Relaxed structures: Pbcm CaNb2O4(010) on P42/mmc PtS(110)

1 cell of CaNb2O4(010) on 1 of PtS(110), with [100] along [1-10]; the film is strained by +5.0% and −2.6% in the plane and −0.2% along its normal. The learned potential PET-MAD placed the film on the substrate, for up to three pairs of terminations. DFT then relaxed up to 6 Å on each side of the interface, with the rest of the substrate held and the rest of the film rigid, and the same atoms of each slab alone.

The interface (8 Ca, 16 Nb, 32 O, 18 Pt and 18 S atoms), relaxed in r2SCAN+rVV10:
92
Lattice="4.9164 0 0 0 6.1213 0 0 0 57.6" pbc="T T F"
Pt 3.301 5.682 6.591
S 4.713 1.291 6.659
S 0.184 4.382 6.668
Pt 3.748 2.947 7.921
Pt 1.136 6.05 8.027
S 2.417 1.513 9.198
S 2.509 4.539 9.216
Pt 1.247 3.052 10.445
Pt 3.706 6.115 10.403
S 0 1.53 11.648
S 0 4.591 11.648
Pt 1.229 0 12.877
Pt 3.687 3.061 12.877
S 2.458 1.53 14.106
S 2.458 4.591 14.106
Pt 3.687 0 15.335
Pt 1.229 3.061 15.335
S 0 1.53 16.564
S 0 4.591 16.564
Pt 1.229 0 17.793
Pt 3.687 3.061 17.793
S 2.458 1.53 19.022
S 2.458 4.591 19.022
Pt 3.687 0 20.251
Pt 1.229 3.061 20.251
S 0 1.53 21.48
S 0 4.591 21.48
Pt 3.687 3.059 22.706
Pt 1.235 6.12 22.706
S 2.455 1.531 23.931
S 2.448 4.581 23.931
Pt 1.157 3.053 25.115
Pt 3.724 6.113 25.153
S 4.907 1.547 26.414
S 4.897 4.55 26.416
Pt 3.78 3.043 27.699
Ca 2.204 6.099 27.657
O 3.22 1.521 29.255
O 3.219 4.551 29.256
O 0.861 3.035 29.447
O 0.821 6.096 29.358
Nb 1.607 1.515 30.634
Nb 4.105 3.035 30.64
Nb 1.607 4.556 30.634
Nb 4.09 6.096 30.552
O 3.284 1.482 31.929
O 0.81 3.035 31.945
O 3.284 4.588 31.929
O 0.785 6.096 31.877
Ca 2.431 3.035 33.519
Ca 4.221 6.095 33.608
O 3.369 1.526 35.2
O 3.369 4.542 35.2
O 0.901 6.095 35.222
O 0.932 3.034 35.267
Nb 0.117 1.504 36.527
Nb 0.117 4.564 36.528
Nb 2.557 6.096 36.484
Nb 2.557 3.035 36.571
O 0.902 3.034 37.833
O 0.933 6.095 37.788
O 3.37 1.485 37.855
O 3.37 4.584 37.855
Ca 4.222 3.034 39.447
Ca 2.433 6.095 39.536
O 3.285 1.527 41.13
O 3.284 4.542 41.129
O 0.806 3.034 41.197
O 0.837 6.095 41.152
Nb 4.098 6.095 42.412
Nb 1.622 1.504 42.456
Nb 4.098 3.035 42.499
Nb 1.621 4.564 42.456
O 0.805 6.095 43.715
O 3.285 1.484 43.783
O 0.836 3.035 43.761
O 3.283 4.584 43.783
Ca 2.431 3.035 45.376
Ca 4.221 6.095 45.465
O 3.356 1.509 47.045
O 3.355 4.561 47.045
O 0.912 3.033 47.09
O 0.933 6.094 47.069
Nb 0.12 1.489 48.354
Nb 2.553 3.033 48.384
Nb 0.119 4.575 48.354
Nb 2.544 6.093 48.387
O 0.891 6.092 49.593
O 3.377 1.506 49.655
O 0.92 3.032 49.674
O 3.375 4.558 49.655
Ca 4.133 3.033 51.045

The slab of P42/mmc PtS(110) alone (18 Pt and 18 S atoms), relaxed in r2SCAN+rVV10:
36
Lattice="4.9164 0 0 0 6.1213 0 0 0 33.6" pbc="T T F"
Pt 3.301 5.682 6.828
S 4.713 1.291 6.896
S 0.184 4.382 6.905
Pt 3.748 2.947 8.158
Pt 1.136 6.05 8.264
S 2.417 1.513 9.435
S 2.509 4.539 9.453
Pt 3.706 6.115 10.64
Pt 1.247 3.052 10.681
S 0 1.53 11.884
S 0 4.591 11.884
Pt 1.229 0 13.114
Pt 3.687 3.061 13.114
S 2.458 1.53 14.343
S 2.458 4.591 14.343
Pt 3.687 0 15.572
Pt 1.229 3.061 15.572
S 0 1.53 16.801
S 0 4.591 16.801
Pt 1.229 0 18.03
Pt 3.687 3.061 18.03
S 2.458 1.53 19.259
S 2.458 4.591 19.259
Pt 3.687 0 20.488
Pt 1.229 3.061 20.488
S 0 1.53 21.717
S 0 4.591 21.717
Pt 1.248 6.112 22.936
Pt 3.69 3.055 22.953
S 2.513 1.475 24.157
S 2.411 4.575 24.182
Pt 1.124 2.992 25.352
Pt 3.789 5.991 25.452
S 0.19 1.331 26.721
S 4.706 4.331 26.734
Pt 3.298 2.619 26.764

The strained slab of Pbcm CaNb2O4(010) alone (8 Ca, 16 Nb and 32 O atoms), relaxed in r2SCAN+rVV10:
56
Lattice="4.9164 0 0 0 6.1213 0 0 0 38.4" pbc="T T F"
Ca 2.497 6.088 7.637
O 3.261 1.469 9.035
O 3.26 4.586 9.035
O 0.826 6.088 9.023
O 0.832 3.028 9.105
Nb 1.612 1.511 10.336
Nb 4.103 3.028 10.301
Nb 1.612 4.545 10.336
Nb 4.094 6.088 10.307
O 3.287 1.491 11.645
O 0.804 3.028 11.618
O 3.287 4.566 11.645
O 0.806 6.088 11.587
Ca 2.424 3.029 13.227
Ca 4.213 6.09 13.317
O 3.362 1.521 14.909
O 3.362 4.537 14.909
O 0.894 6.09 14.93
O 0.925 3.029 14.976
Nb 0.11 1.499 16.235
Nb 0.11 4.559 16.236
Nb 2.55 6.09 16.192
Nb 2.55 3.03 16.279
O 0.895 3.029 17.541
O 0.926 6.09 17.496
O 3.363 1.48 17.563
O 3.363 4.579 17.563
Ca 4.215 3.029 19.155
Ca 2.426 6.09 19.245
O 3.278 1.522 20.838
O 3.277 4.536 20.837
O 0.798 3.029 20.905
O 0.829 6.09 20.86
Nb 4.09 6.09 22.12
Nb 1.614 1.499 22.164
Nb 4.09 3.03 22.207
Nb 1.614 4.558 22.164
O 0.798 6.089 23.424
O 3.277 1.479 23.491
O 0.828 3.029 23.469
O 3.276 4.579 23.491
Ca 2.424 3.029 25.084
Ca 4.213 6.09 25.174
O 3.349 1.504 26.754
O 0.905 3.028 26.799
O 3.348 4.555 26.753
O 0.926 6.089 26.777
Nb 0.113 1.484 28.062
Nb 2.546 3.027 28.093
Nb 0.112 4.57 28.062
Nb 2.537 6.088 28.095
O 0.883 6.087 29.301
O 3.369 1.501 29.364
O 0.912 3.027 29.382
O 3.367 4.552 29.363
Ca 4.125 3.027 30.753

The interface (8 Ca, 16 Nb, 32 O, 18 Pt and 18 S atoms), relaxed in r2SCAN+rVV10:
92
Lattice="4.9164 0 0 0 6.1213 0 0 0 57.6" pbc="T T F"
Pt 3.301 5.682 6.516
S 4.713 1.291 6.583
S 0.184 4.382 6.592
Pt 3.748 2.947 7.845
Pt 1.136 6.05 7.951
S 2.417 1.513 9.122
S 2.509 4.539 9.14
Pt 3.706 6.115 10.327
Pt 1.247 3.052 10.369
S 0 1.53 11.572
S 0 4.591 11.572
Pt 1.229 0 12.801
Pt 3.687 3.061 12.801
S 2.458 1.53 14.03
S 2.458 4.591 14.03
Pt 3.687 0 15.259
Pt 1.229 3.061 15.259
S 0 1.53 16.488
S 0 4.591 16.488
Pt 1.229 0 17.717
Pt 3.687 3.061 17.717
S 2.458 1.53 18.946
S 2.458 4.591 18.946
Pt 3.687 0 20.175
Pt 1.229 3.061 20.175
S 0 1.53 21.405
S 0 4.591 21.405
Pt 1.236 0.001 22.629
Pt 3.687 3.062 22.63
S 2.449 1.54 23.854
S 2.455 4.59 23.854
Pt 1.157 3.069 25.036
Pt 3.724 0.007 25.078
S 4.898 1.571 26.337
S 4.91 4.576 26.337
Ca 2.2 0.048 27.591
Pt 3.786 3.078 27.62
O 3.227 1.556 29.184
O 3.226 4.603 29.159
O 0.808 0.029 29.297
O 0.848 3.056 29.369
Nb 4.088 0.011 30.517
Nb 1.606 4.59 30.512
Nb 1.625 1.559 30.567
Nb 4.083 3.082 30.559
O 3.285 1.54 31.815
O 3.245 4.615 31.784
O 0.817 3.093 31.905
O 0.816 6.117 31.873
Ca 4.869 1.538 33.452
Ca 1.742 4.598 33.542
O 0.891 0.029 35.134
O 0.89 3.045 35.134
O 3.37 1.537 35.201
O 3.339 4.598 35.156
Nb 0.078 4.598 36.418
Nb 2.555 0.007 36.461
Nb 0.078 1.538 36.504
Nb 2.555 3.067 36.461
O 3.371 4.598 37.722
O 3.34 1.537 37.766
O 0.891 3.087 37.788
O 0.891 6.109 37.789
Ca 1.744 1.537 39.38
Ca 4.871 4.598 39.47
O 0.806 0.03 41.064
O 3.243 1.537 41.13
O 0.805 3.045 41.062
O 3.274 4.598 41.085
Nb 1.619 4.598 42.346
Nb 4.059 0.007 42.389
Nb 1.619 1.538 42.433
Nb 4.059 3.067 42.389
O 3.243 4.598 43.649
O 3.273 1.538 43.694
O 0.805 3.087 43.716
O 0.806 6.108 43.716
Ca 4.869 1.538 45.309
Ca 1.742 4.598 45.399
O 0.899 0.053 46.97
O 0.9 3.022 46.97
O 3.315 4.597 46.999
O 3.369 1.537 47.063
Nb 0.071 4.596 48.207
Nb 2.553 0.021 48.323
Nb 2.553 3.05 48.324
Nb 0.077 1.536 48.369
O 3.342 1.533 49.572
O 0.862 3.125 49.565
O 3.395 4.596 49.573
O 0.863 6.068 49.564
Ca 0.188 4.6 51.12

The strained slab of Pbcm CaNb2O4(010) alone (8 Ca, 16 Nb and 32 O atoms), relaxed in r2SCAN+rVV10:
56
Lattice="4.9164 0 0 0 6.1213 0 0 0 38.4" pbc="T T F"
Ca 2.48 0.025 7.564
O 3.267 4.637 8.941
O 0.809 0.014 8.961
O 3.267 1.49 8.969
O 0.816 3.043 9.025
Nb 4.077 3.066 10.217
Nb 1.607 4.569 10.215
Nb 1.628 1.549 10.269
Nb 4.086 6.114 10.275
O 3.28 1.544 11.53
O 3.241 4.576 11.498
O 0.801 3.081 11.575
O 0.829 6.105 11.583
Ca 4.867 1.54 13.154
Ca 1.74 4.6 13.243
O 0.889 0.032 14.835
O 0.889 3.048 14.835
O 3.368 1.54 14.902
O 3.337 4.6 14.857
Nb 0.077 4.601 16.119
Nb 2.553 0.01 16.162
Nb 0.077 1.54 16.205
Nb 2.553 3.069 16.163
O 3.369 4.601 17.423
O 3.339 1.54 17.468
O 0.889 3.09 17.489
O 0.89 6.112 17.49
Ca 1.742 1.54 19.082
Ca 4.869 4.601 19.171
O 0.805 0.033 20.765
O 3.242 1.539 20.832
O 0.804 3.047 20.764
O 3.273 4.6 20.787
Nb 1.617 4.601 22.047
Nb 4.058 0.01 22.091
Nb 1.617 1.54 22.134
Nb 4.057 3.069 22.091
O 3.272 1.54 23.395
O 0.803 3.09 23.417
O 3.241 4.6 23.35
O 0.804 6.111 23.418
Ca 4.867 1.54 25.011
Ca 1.74 4.6 25.1
O 0.897 0.055 26.671
O 0.898 3.025 26.672
O 3.314 4.6 26.701
O 3.368 1.539 26.764
Nb 0.069 4.599 27.909
Nb 2.551 0.023 28.025
Nb 2.552 3.052 28.025
Nb 0.076 1.538 28.07
O 3.341 1.536 29.274
O 0.86 3.128 29.267
O 3.394 4.598 29.274
O 0.862 6.07 29.265
Ca 0.186 4.602 30.822
